Relaxed crystal structures

Ga5Ge (Cmmm), relaxed in r2SCAN:
{"group": "Cmmm", "cell": {"a": 4.646, "b": 11.866, "c": 3.939}, "sites": [["Ga", "2a", 0, 0, 0], ["Ga", "4i", 0, 0.3323, 0], ["Ga", "4j", 0, 0.1658, 0.5], ["Ge", "2c", 0.5, 0, 0.5]]}

Lu2CoGa3 (P-3m1), relaxed in r2SCAN:
{"group": "P-3m1", "cell": {"a": 8.626, "c": 6.697}, "sites": [["Lu", "2c", 0, 0, 0.248], ["Lu", "6i", 0.4716, 0.5284, 0.2483], ["Co", "2d", "1/3", "2/3", 0.6014], ["Co", "2d", "1/3", "2/3", 0.9586], ["Ga", "6i", 0.1703, 0.8297, 0.5463], ["Ga", "6i", 0.1719, 0.8281, 0.9508]]}
